Relaxed structures from a DFT study of Cr on Mo's site at the 1/2⟨111⟩ screw dislocation in Mo (Im-3m)

They can include metastable forms and reference structures, such as a clean host or a free molecule. Learned potentials proposed many of the starting structures, and made any amorphous part.

The defect in the dipole's cell (CrMo692), relaxed in PBEsol with the first 510 atoms held:
693
Lattice="26.8772 -24.396 1.3538 26.8772 24.396 -1.3538 0 0 8.1315" pbc="T T T"
Mo 27.551 21.079 -1.038
Mo 14.741 12.197 -0.55
Mo 18.612 9.994 -0.378
Mo 18.611 14.401 -0.379
Mo 18.619 5.584 -0.28
Mo 22.465 7.778 -0.258
Mo 26.304 9.98 -0.275
Mo 22.466 12.197 -0.3
Mo 26.304 14.414 -0.275
Mo 22.464 16.616 -0.258
Mo 30.125 16.645 -0.294
Mo 30.104 3.303 -0.164
Mo 26.291 5.543 -0.197
Mo 26.291 18.851 -0.195
Mo 30.104 21.093 -0.162
Mo 18.591 1.157 -0.052
Mo 9.552 3.385 -0.087
Mo 22.445 3.35 -0.132
Mo 26.25 1.105 -0.048
Mo 26.25 23.29 -0.046
Mo 9.573 7.785 0.066
Mo 33.864 -3.379 0.217
Mo 18.54 -3.298 0.217
Mo 37.721 -1.165 0.218
Mo 14.756 -1.093 0.219
Mo 46.767 -3.369 0.291
Mo 13.46 5.582 0.335
Mo 13.452 9.99 0.295
Mo 42.921 -1.168 0.367
Mo 4.481 -1.073 0.375
Mo 50.574 -1.123 0.409
Mo 46.715 1.072 0.525
Mo 8.275 1.167 0.533
Mo 17.328 7.789 0.514
Mo 17.321 12.197 0.467
Mo 37.745 -9.991 0.606
Mo 37.737 -5.582 0.565
Mo 4.43 3.369 0.609
Mo 21.183 9.991 0.593
Mo 25.027 12.197 0.622
Mo 21.183 14.403 0.593
Mo 28.854 14.42 0.602
Mo 13.476 1.164 0.683
Mo 17.332 3.379 0.684
Mo 28.844 5.531 0.683
Mo 21.181 5.573 0.682
Mo 25.023 7.767 0.661
Mo 25.022 16.627 0.661
Mo 21.18 18.821 0.681
Mo 28.843 18.864 0.685
Mo 41.624 -7.786 0.834
Mo 10.882 -3.336 0.824
Mo 28.804 1.088 0.845
Mo 24.998 3.333 0.777
Mo 8.274 5.585 0.841
Mo 24.997 21.062 0.779
Mo 24.946 -1.106 0.948
Mo 21.143 1.14 0.86
Mo 28.752 -3.35 1.032
Mo 41.644 -3.385 0.987
Mo 32.605 -1.158 0.952
Mo 17.288 -1.068 1.019
Mo 24.905 -18.852 1.096
Mo 45.495 -5.585 1.072
Mo 24.905 -5.544 1.097
Mo 21.092 -3.304 1.065
Mo 12.16 3.405 1.129
Mo 12.16 7.783 1.13
Mo 32.578 -18.811 1.182
Mo 28.732 -16.617 1.158
Mo 24.893 -14.415 1.175
Mo 28.731 -12.198 1.2
Mo 24.893 -9.98 1.175
Mo 21.071 -7.75 1.196
Mo 28.732 -7.779 1.159
Mo 32.578 -5.584 1.18
Mo 49.321 -3.351 1.222
Mo 7.031 -1.067 1.238
Mo 32.585 -14.402 1.279
Mo 32.585 -9.994 1.279
Mo 36.428 -3.385 1.264
Mo 45.468 -1.158 1.301
Mo 16.033 9.992 1.327
Mo 16.033 14.403 1.326
Mo 36.455 -12.198 1.45
Mo 36.449 -7.785 1.418
Mo 13.438 -3.337 1.432
Mo 3.176 1.141 1.397
Mo 49.269 1.088 1.41
Mo 16.046 5.584 1.418
Mo 19.9 7.787 1.502
Mo 23.747 9.985 1.53
Mo 19.897 12.197 1.456
Mo 27.58 12.197 1.513
Mo 23.747 14.409 1.53
Mo 19.899 16.607 1.502
Mo 31.394 18.871 1.538
Mo 40.328 -9.991 1.648
Mo 10.846 1.166 1.581
Mo 6.988 3.379 1.576
Mo 19.891 3.368 1.649
Mo 23.737 5.558 1.61
Mo 27.576 7.757 1.552
Mo 27.576 16.637 1.553
Mo 23.736 18.836 1.611
Mo 40.336 -5.583 1.687
Mo 31.358 1.073 1.729
Mo 16.045 1.166 1.726
Mo 27.551 3.316 1.671
Mo 27.551 21.079 1.672
Mo 27.5 -23.273 1.845
Mo 27.5 -1.123 1.845
Mo 23.697 1.122 1.766
Mo 23.645 -21.079 1.938
Mo 44.204 -7.79 1.866
Mo 23.645 -3.317 1.94
Mo 35.151 -1.167 1.885
Mo 19.838 -1.074 1.882
Mo 10.861 5.582 1.923
Mo 27.46 -18.837 2
Mo 27.46 -5.559 2.001
Mo 31.305 -3.369 1.962
Mo 44.208 -3.379 2.035
Mo 5.78 -3.297 2.04
Mo 40.35 -1.167 2.029
Mo 9.564 -1.092 2.039
Mo 23.621 -16.638 2.058
Mo 31.297 -16.608 2.109
Mo 27.449 -14.409 2.081
Mo 23.616 -12.198 2.098
Mo 27.449 -9.986 2.081
Mo 23.62 -7.758 2.059
Mo 31.297 -7.788 2.109
Mo 19.802 -5.525 2.075
Mo 15.989 -3.308 2.129
Mo 31.3 -12.198 2.155
Mo 35.15 -5.585 2.193
Mo 1.927 -1.089 2.201
Mo 48.02 -1.142 2.214
Mo 14.747 7.785 2.193
Mo 14.741 12.197 2.161
Mo 35.164 -14.403 2.285
Mo 35.163 -9.993 2.284
Mo 51.823 1.105 2.303
Mo 5.729 1.157 2.31
Mo 14.768 3.384 2.347
Mo 18.612 9.994 2.332
Mo 18.611 14.401 2.332
Mo 47.969 3.303 2.419
Mo 18.619 5.584 2.431
Mo 26.304 9.98 2.436
Mo 22.466 12.197 2.411
Mo 26.304 14.414 2.436
Mo 30.125 16.645 2.417
Mo 39.037 -12.198 2.483
Mo 39.036 -7.784 2.481
Mo 39.037 -3.406 2.482
Mo 12.159 -1.109 2.486
Mo 30.104 3.303 2.546
Mo 26.291 5.543 2.514
Mo 22.465 7.778 2.452
Mo 22.464 16.616 2.452
Mo 26.291 18.851 2.515
Mo 30.104 21.093 2.549
Mo 9.552 3.385 2.624
Mo 22.445 3.35 2.579
Mo 26.25 1.105 2.663
Mo 18.591 1.157 2.659
Mo 26.25 23.29 2.665
Mo 26.199 -21.062 2.832
Mo 42.922 -5.586 2.769
Mo 8.331 -3.307 2.838
Mo 26.198 -3.333 2.834
Mo 22.392 -1.089 2.766
Mo 30.053 -1.141 2.751
Mo 9.573 7.785 2.777
Mo 22.353 -18.865 2.926
Mo 30.016 -18.822 2.929
Mo 26.174 -16.628 2.949
Mo 26.174 -7.768 2.95
Mo 30.016 -5.574 2.929
Mo 22.352 -5.531 2.928
Mo 33.864 -3.379 2.928
Mo 18.54 -3.298 2.928
Mo 37.721 -1.165 2.929
Mo 14.756 -1.093 2.93
Mo 30.013 -14.404 3.018
Mo 26.17 -12.198 2.989
Mo 22.342 -9.975 3.01
Mo 30.013 -9.992 3.018
Mo 46.767 -3.369 3.001
Mo 13.46 5.582 3.046
Mo 13.452 9.99 3.005
Mo 33.869 -16.606 3.099
Mo 33.875 -12.198 3.144
Mo 33.869 -7.79 3.097
Mo 42.921 -1.168 3.078
Mo 4.481 -1.073 3.086
Mo 50.574 -1.123 3.12
Mo 46.715 1.072 3.236
Mo 8.275 1.167 3.243
Mo 17.328 7.789 3.224
Mo 17.321 12.197 3.178
Mo 37.745 -14.406 3.317
Mo 37.745 -9.991 3.316
Mo 37.737 -5.582 3.276
Mo 4.43 3.369 3.32
Mo 21.183 9.991 3.303
Mo 25.027 12.197 3.332
Mo 21.183 14.403 3.303
Mo 28.854 14.42 3.313
Mo 13.476 1.164 3.394
Mo 17.332 3.379 3.394
Mo 28.844 5.531 3.393
Mo 21.181 5.573 3.393
Mo 25.023 7.767 3.371
Mo 25.022 16.627 3.372
Mo 21.18 18.821 3.392
Mo 28.844 18.864 3.396
Mo 41.624 -7.786 3.545
Mo 10.882 -3.336 3.535
Mo 24.998 3.333 3.488
Mo 24.997 21.062 3.489
Mo 21.143 1.14 3.571
Mo 28.804 1.088 3.556
Mo 8.274 5.585 3.552
Mo 28.753 -21.045 3.743
Mo 28.752 -3.35 3.743
Mo 41.644 -3.385 3.697
Mo 32.605 -1.158 3.663
Mo 17.288 -1.068 3.73
Mo 24.946 -1.106 3.658
Mo 24.905 -18.852 3.806
Mo 45.495 -5.585 3.782
Mo 24.905 -5.544 3.808
Mo 21.092 -3.304 3.775
Mo 12.16 3.405 3.839
Mo 12.16 7.783 3.84
Mo 32.578 -18.811 3.893
Mo 28.732 -16.617 3.869
Mo 24.893 -14.415 3.885
Mo 28.731 -12.198 3.911
Mo 24.893 -9.98 3.886
Mo 21.071 -7.75 3.906
Mo 28.732 -7.779 3.869
Mo 32.578 -5.584 3.891
Mo 49.321 -3.351 3.932
Mo 7.031 -1.067 3.949
Mo 32.585 -14.402 3.989
Mo 32.585 -9.994 3.989
Mo 36.429 -3.385 3.975
Mo 45.468 -1.158 4.011
Mo 16.033 9.992 4.037
Mo 16.033 14.403 4.036
Mo 36.449 -7.785 4.129
Mo 13.438 -3.337 4.143
Mo 3.176 1.141 4.108
Mo 49.269 1.088 4.12
Mo 16.046 5.584 4.129
Mo 36.455 -12.198 4.161
Mo 19.9 7.787 4.213
Mo 23.747 9.985 4.24
Mo 19.897 12.197 4.166
Mo 27.58 12.197 4.223
Mo 23.747 14.409 4.24
Mo 19.899 16.607 4.212
Mo 31.394 18.871 4.248
Mo 10.846 1.166 4.292
Mo 6.988 3.379 4.286
Mo 23.737 5.558 4.321
Mo 27.576 7.757 4.262
Mo 27.576 16.637 4.264
Mo 23.736 18.836 4.321
Mo 40.328 -9.991 4.359
Mo 40.336 -5.583 4.398
Mo 31.358 1.073 4.439
Mo 16.045 1.166 4.437
Mo 27.551 3.316 4.381
Mo 19.891 3.368 4.359
Mo 27.551 21.079 4.383
Mo 23.697 1.122 4.476
Mo 27.5 -23.273 4.556
Mo 23.645 -21.079 4.649
Mo 44.204 -7.79 4.576
Mo 35.151 -1.167 4.596
Mo 19.838 -1.074 4.593
Mo 27.5 -1.123 4.556
Mo 10.861 5.582 4.634
Mo 27.46 -18.837 4.71
Mo 27.46 -5.559 4.711
Mo 31.305 -3.369 4.673
Mo 44.209 -3.379 4.746
Mo 23.645 -3.317 4.651
Mo 40.351 -1.167 4.739
Mo 9.564 -1.092 4.749
Mo 23.621 -16.638 4.768
Mo 31.297 -16.608 4.82
Mo 27.449 -14.409 4.792
Mo 23.616 -12.198 4.809
Mo 27.449 -9.986 4.792
Mo 23.62 -7.758 4.77
Mo 31.297 -7.788 4.819
Mo 19.802 -5.525 4.785
Mo 5.78 -3.298 4.751
Mo 15.989 -3.308 4.839
Mo 31.3 -12.198 4.865
Mo 35.15 -5.585 4.903
Mo 1.927 -1.089 4.911
Mo 48.02 -1.142 4.924
Mo 14.747 7.785 4.903
Mo 14.741 12.197 4.871
Mo 35.164 -14.403 4.996
Mo 35.163 -9.993 4.995
Mo 51.823 1.105 5.013
Mo 5.729 1.157 5.021
Mo 18.612 9.994 5.043
Mo 18.611 14.401 5.042
Mo 47.969 3.303 5.129
Mo 14.768 3.384 5.058
Mo 18.619 5.584 5.141
Mo 26.304 9.98 5.146
Mo 22.466 12.197 5.121
Mo 26.304 14.414 5.146
Mo 30.125 16.645 5.127
Mo 39.037 -12.198 5.193
Mo 39.036 -7.784 5.192
Mo 39.037 -3.406 5.193
Mo 12.159 -1.109 5.196
Mo 26.291 5.543 5.224
Mo 22.465 7.778 5.163
Mo 22.464 16.616 5.163
Mo 26.291 18.851 5.226
Mo 30.104 3.303 5.257
Mo 9.552 3.385 5.334
Mo 22.445 3.35 5.289
Mo 30.104 21.093 5.259
Mo 26.25 1.105 5.373
Mo 18.591 1.157 5.369
Mo 26.25 23.29 5.375
Mo 26.199 -21.062 5.543
Mo 42.922 -5.586 5.48
Mo 8.331 -3.307 5.549
Mo 26.198 -3.333 5.544
Mo 22.392 -1.089 5.476
Mo 30.053 -1.141 5.462
Mo 9.573 7.785 5.487
Mo 22.353 -18.865 5.636
Mo 30.016 -18.822 5.64
Mo 30.016 -5.574 5.639
Mo 22.352 -5.531 5.639
Mo 33.864 -3.379 5.638
Mo 18.54 -3.298 5.638
Mo 37.721 -1.164 5.639
Mo 14.756 -1.093 5.64
Mo 26.174 -16.628 5.66
Mo 30.013 -14.404 5.729
Mo 26.17 -12.198 5.7
Mo 22.342 -9.975 5.72
Mo 30.013 -9.992 5.729
Mo 26.174 -7.768 5.661
Mo 46.767 -3.369 5.712
Mo 13.452 9.99 5.716
Mo 33.869 -16.606 5.809
Mo 33.869 -7.79 5.808
Mo 42.921 -1.168 5.788
Mo 4.481 -1.073 5.796
Mo 50.574 -1.123 5.83
Mo 13.46 5.582 5.756
Mo 33.875 -12.198 5.854
Mo 46.715 1.072 5.946
Mo 17.328 7.789 5.935
Mo 17.321 12.197 5.888
Mo 37.745 -14.406 6.027
Mo 37.745 -9.991 6.027
Mo 37.737 -5.582 5.986
Mo 8.275 1.167 5.954
Mo 4.43 3.369 6.03
Mo 21.183 9.991 6.014
Mo 25.027 12.197 6.043
Mo 21.183 14.403 6.014
Mo 28.854 14.42 6.024
Mo 13.476 1.164 6.105
Mo 17.332 3.379 6.105
Mo 28.844 5.531 6.104
Mo 21.181 5.573 6.103
Mo 25.023 7.767 6.082
Mo 25.022 16.627 6.083
Mo 21.18 18.821 6.103
Mo 28.844 18.864 6.107
Mo 10.882 -3.336 6.245
Mo 24.998 3.333 6.198
Mo 24.997 21.062 6.2
Mo 41.624 -7.786 6.255
Mo 21.143 1.14 6.281
Mo 28.804 1.088 6.266
Mo 8.274 5.585 6.262
Mo 41.644 -3.385 6.408
Mo 32.605 -1.158 6.374
Mo 17.288 -1.068 6.44
Mo 24.946 -1.106 6.369
Mo 28.753 -21.045 6.454
Mo 24.905 -18.852 6.517
Mo 45.495 -5.585 6.493
Mo 24.905 -5.544 6.518
Mo 28.752 -3.35 6.453
Mo 21.092 -3.304 6.486
Mo 32.578 -18.811 6.603
Mo 28.732 -16.617 6.579
Mo 24.893 -14.415 6.596
Mo 28.731 -12.198 6.621
Mo 24.893 -9.98 6.596
Mo 21.071 -7.75 6.617
Mo 28.732 -7.779 6.58
Mo 32.578 -5.584 6.601
Mo 49.321 -3.351 6.643
Mo 12.16 3.405 6.55
Mo 12.16 7.783 6.551
Mo 32.585 -14.402 6.7
Mo 32.585 -9.994 6.7
Mo 36.428 -3.385 6.685
Mo 45.468 -1.158 6.722
Mo 7.031 -1.067 6.659
Mo 16.033 9.992 6.748
Mo 16.033 14.403 6.747
Mo 36.449 -7.785 6.839
Mo 3.176 1.141 6.819
Mo 49.269 1.088 6.83
Mo 16.046 5.584 6.839
Mo 36.455 -12.198 6.871
Mo 13.438 -3.337 6.854
Mo 19.9 7.787 6.924
Mo 19.897 12.197 6.877
Mo 27.58 12.197 6.934
Mo 19.899 16.607 6.923
Mo 10.846 1.166 7.003
Mo 6.988 3.379 6.997
Mo 23.737 5.558 7.032
Mo 27.576 7.757 6.973
Mo 23.747 9.985 6.951
Mo 23.747 14.409 6.951
Mo 27.576 16.637 6.974
Mo 23.736 18.836 7.032
Mo 31.394 18.871 6.959
Mo 40.328 -9.991 7.069
Mo 40.336 -5.583 7.108
Mo 31.358 1.073 7.149
Mo 16.045 1.166 7.148
Mo 27.551 3.316 7.092
Mo 19.891 3.368 7.07
Mo 23.697 1.122 7.187
Mo 27.5 -23.273 7.266
Mo 44.204 -7.79 7.287
Mo 35.152 -1.167 7.306
Mo 19.838 -1.074 7.304
Mo 27.5 -1.123 7.266
Mo 10.861 5.582 7.345
Mo 23.645 -21.079 7.359
Mo 27.46 -18.837 7.421
Mo 27.46 -5.559 7.421
Mo 31.305 -3.369 7.383
Mo 23.645 -3.317 7.361
Mo 40.351 -1.167 7.449
Mo 23.621 -16.638 7.479
Mo 31.297 -16.608 7.53
Mo 27.449 -14.409 7.502
Mo 23.616 -12.198 7.519
Mo 27.449 -9.986 7.502
Mo 23.62 -7.758 7.48
Mo 31.297 -7.788 7.529
Mo 19.802 -5.525 7.496
Mo 44.209 -3.379 7.457
Mo 5.78 -3.297 7.462
Mo 15.989 -3.308 7.55
Mo 9.564 -1.092 7.46
Mo 31.3 -12.198 7.575
Mo 35.15 -5.585 7.614
Mo 1.927 -1.089 7.622
Mo 48.02 -1.142 7.634
Mo 14.747 7.785 7.614
Mo 35.164 -14.403 7.705
Mo 35.163 -9.993 7.705
Mo 51.823 1.105 7.724
Mo 5.729 1.157 7.732
Mo 47.969 3.303 7.84
Mo 14.768 3.384 7.769
Mo 39.037 -12.198 7.903
Mo 39.036 -7.784 7.902
Mo 39.037 -3.406 7.904
Mo 12.159 -1.109 7.907
Mo 42.922 -5.586 8.191
Mo 22.392 -1.089 8.187
Mo 30.053 -1.141 8.172
Mo 26.199 -21.062 8.253
Mo 22.353 -18.865 8.346
Mo 30.016 -5.574 8.349
Mo 22.352 -5.531 8.349
Mo 8.33 -3.307 8.26
Mo 26.198 -3.333 8.254
Mo 30.016 -18.822 8.35
Mo 26.174 -16.628 8.37
Mo 30.013 -14.404 8.439
Mo 26.17 -12.198 8.41
Mo 22.342 -9.975 8.43
Mo 30.013 -9.992 8.439
Mo 26.174 -7.768 8.371
Mo 33.869 -16.606 8.519
Mo 33.869 -7.79 8.518
Mo 33.875 -12.198 8.564
Mo 37.745 -14.406 8.737
Mo 28.753 -21.045 9.164
Mo 37.776 12.175 -0.628
Mo 33.952 9.977 -0.446
Mo 33.947 14.416 -0.444
Mo 30.127 7.75 -0.295
Mo 30.13 12.197 -0.337
Mo 44.128 5.53 -0.096
Mo 40.314 3.341 0.076
Mo 40.3 7.789 0.14
Mo 40.301 12.179 0.155
Mo 36.504 9.981 0.341
Mo 36.492 14.409 0.349
Mo 36.492 5.549 0.409
Mo 14.706 -5.546 0.492
Mo 32.675 7.751 0.537
Mo 32.675 12.196 0.495
Mo 32.673 16.645 0.539
Mo 28.856 9.975 0.601
Mo 10.887 -7.775 0.749
Mo 36.442 1.094 0.681
Mo 32.658 3.298 0.684
Mo 46.678 5.525 0.719
Mo 42.864 3.31 0.772
Mo 42.85 7.763 0.919
Mo 7.067 -5.529 0.997
Mo 39.037 1.11 1.125
Mo 39.035 5.564 1.126
Mo 39.038 9.985 1.103
Mo 21.07 -16.645 1.194
Mo 21.067 -12.198 1.237
Mo 17.244 -14.42 1.344
Mo 17.249 -9.98 1.345
Mo 17.253 -5.529 1.259
Mo 35.223 7.761 1.333
Mo 35.222 12.195 1.301
Mo 35.219 16.634 1.336
Mo 31.404 9.973 1.448
Mo 31.402 14.421 1.449
Mo 13.432 -7.775 1.506
Mo 35.209 3.311 1.483
Mo 31.396 5.525 1.536
Mo 41.632 1.093 1.573
Mo 45.416 3.298 1.57
Mo 9.614 -5.546 1.763
Mo 41.579 5.552 1.845
Mo 41.577 9.981 1.907
Mo 37.768 7.778 2.103
Mo 37.767 12.189 2.09
Mo 19.792 -14.423 2.162
Mo 19.795 -9.975 2.163
Mo 37.76 3.341 2.179
Mo 15.975 -12.203 2.306
Mo 15.978 -7.762 2.276
Mo 33.951 9.977 2.265
Mo 33.947 14.416 2.267
Mo 44.164 1.068 2.373
Mo 33.946 5.53 2.352
Mo 30.127 7.751 2.415
Mo 30.13 12.197 2.374
Mo 12.159 -9.995 2.48
Mo 12.16 -5.558 2.483
Mo 33.909 1.068 2.592
Mo 44.128 5.53 2.614
Mo 40.314 3.341 2.786
Mo 40.306 7.777 2.863
Mo 40.306 12.19 2.878
Mo 22.341 -14.42 3.009
Mo 18.521 -16.645 3.072
Mo 18.52 -12.2 3.116
Mo 18.523 -7.752 3.073
Mo 36.494 5.552 3.121
Mo 36.497 9.981 3.061
Mo 36.493 14.406 3.062
Mo 14.706 -5.547 3.203
Mo 32.676 7.751 3.248
Mo 32.676 12.196 3.206
Mo 32.673 16.644 3.249
Mo 14.703 -9.99 3.26
Mo 28.856 9.975 3.312
Mo 36.442 1.094 3.391
Mo 32.658 3.299 3.394
Mo 46.678 5.526 3.429
Mo 10.887 -7.775 3.46
Mo 42.864 3.311 3.483
Mo 42.851 7.761 3.634
Mo 7.067 -5.529 3.707
Mo 39.038 1.11 3.835
Mo 39.037 5.564 3.841
Mo 21.069 -16.645 3.904
Mo 21.067 -12.199 3.948
Mo 39.036 9.986 3.864
Mo 17.253 -5.529 3.97
Mo 35.223 7.763 4.048
Mo 35.222 12.193 4.016
Mo 35.219 16.634 4.046
Mo 17.246 -14.42 4.056
Mo 17.249 -9.98 4.055
Mo 13.432 -7.776 4.216
Mo 35.209 3.311 4.193
Mo 31.396 5.525 4.247
Mo 31.405 9.973 4.159
Mo 31.402 14.421 4.16
Mo 41.632 1.093 4.283
Mo 45.416 3.298 4.281
Mo 9.614 -5.546 4.474
Mo 41.581 5.549 4.558
Mo 41.57 9.981 4.627
Mo 37.774 7.79 4.827
Mo 37.773 12.179 4.813
Mo 19.793 -14.423 4.873
Mo 19.795 -9.975 4.873
Mo 37.76 3.341 4.889
Mo 15.975 -12.201 5.02
Mo 15.978 -7.763 4.986
Mo 33.953 9.977 4.977
Mo 33.947 14.416 4.977
Mo 44.164 1.068 5.083
Mo 33.946 5.53 5.063
Mo 30.127 7.75 5.126
Mo 30.13 12.197 5.084
Mo 12.16 -9.995 5.195
Mo 12.161 -5.558 5.193
Mo 33.909 1.068 5.302
Mo 44.128 5.53 5.325
Mo 40.314 3.34 5.497
Mo 40.297 7.792 5.582
Mo 40.298 12.175 5.596
Mo 22.341 -14.42 5.719
Mo 18.522 -16.645 5.783
Mo 18.521 -12.199 5.827
Mo 18.523 -7.752 5.784
Mo 36.494 5.551 5.831
Mo 36.524 9.982 5.777
Mo 36.493 14.407 5.771
Mo 14.706 -5.547 5.913
Mo 32.677 12.196 5.916
Mo 14.705 -9.988 5.973
Mo 32.676 7.751 5.958
Mo 28.856 9.975 6.022
Mo 32.673 16.645 5.96
Mo 36.442 1.094 6.102
Mo 32.658 3.298 6.105
Mo 46.678 5.526 6.14
Mo 10.888 -7.775 6.17
Mo 42.865 3.31 6.193
Mo 42.848 7.763 6.343
Mo 7.067 -5.529 6.418
Mo 39.038 1.111 6.546
Mo 39.036 5.565 6.549
Cr 39.037 9.987 6.549
Mo 21.07 -16.645 6.615
Mo 21.067 -12.198 6.659
Mo 17.253 -5.529 6.68
Mo 35.225 12.193 6.723
Mo 17.245 -14.42 6.767
Mo 17.249 -9.98 6.766
Mo 35.226 7.763 6.755
Mo 35.219 16.635 6.757
Mo 13.432 -7.775 6.927
Mo 35.209 3.31 6.903
Mo 31.404 9.973 6.869
Mo 31.402 14.421 6.87
Mo 41.632 1.093 6.994
Mo 45.416 3.298 6.991
Mo 31.396 5.525 6.957
Mo 9.614 -5.546 7.184
Mo 41.579 5.551 7.267
Mo 41.55 9.981 7.322
Mo 37.777 7.792 7.516
Mo 19.792 -14.423 7.583
Mo 19.795 -9.975 7.584
Mo 37.76 3.341 7.599
Mo 15.972 -12.204 7.73
Mo 15.978 -7.762 7.697
Mo 44.164 1.068 7.794
Mo 33.946 5.53 7.773
Mo 12.16 -9.996 7.904
Mo 12.16 -5.558 7.904
Mo 33.909 1.068 8.013
Mo 22.341 -14.42 8.43
Mo 18.521 -16.645 8.493
Mo 18.52 -12.2 8.537
Mo 18.523 -7.752 8.495
Mo 14.704 -9.99 8.682
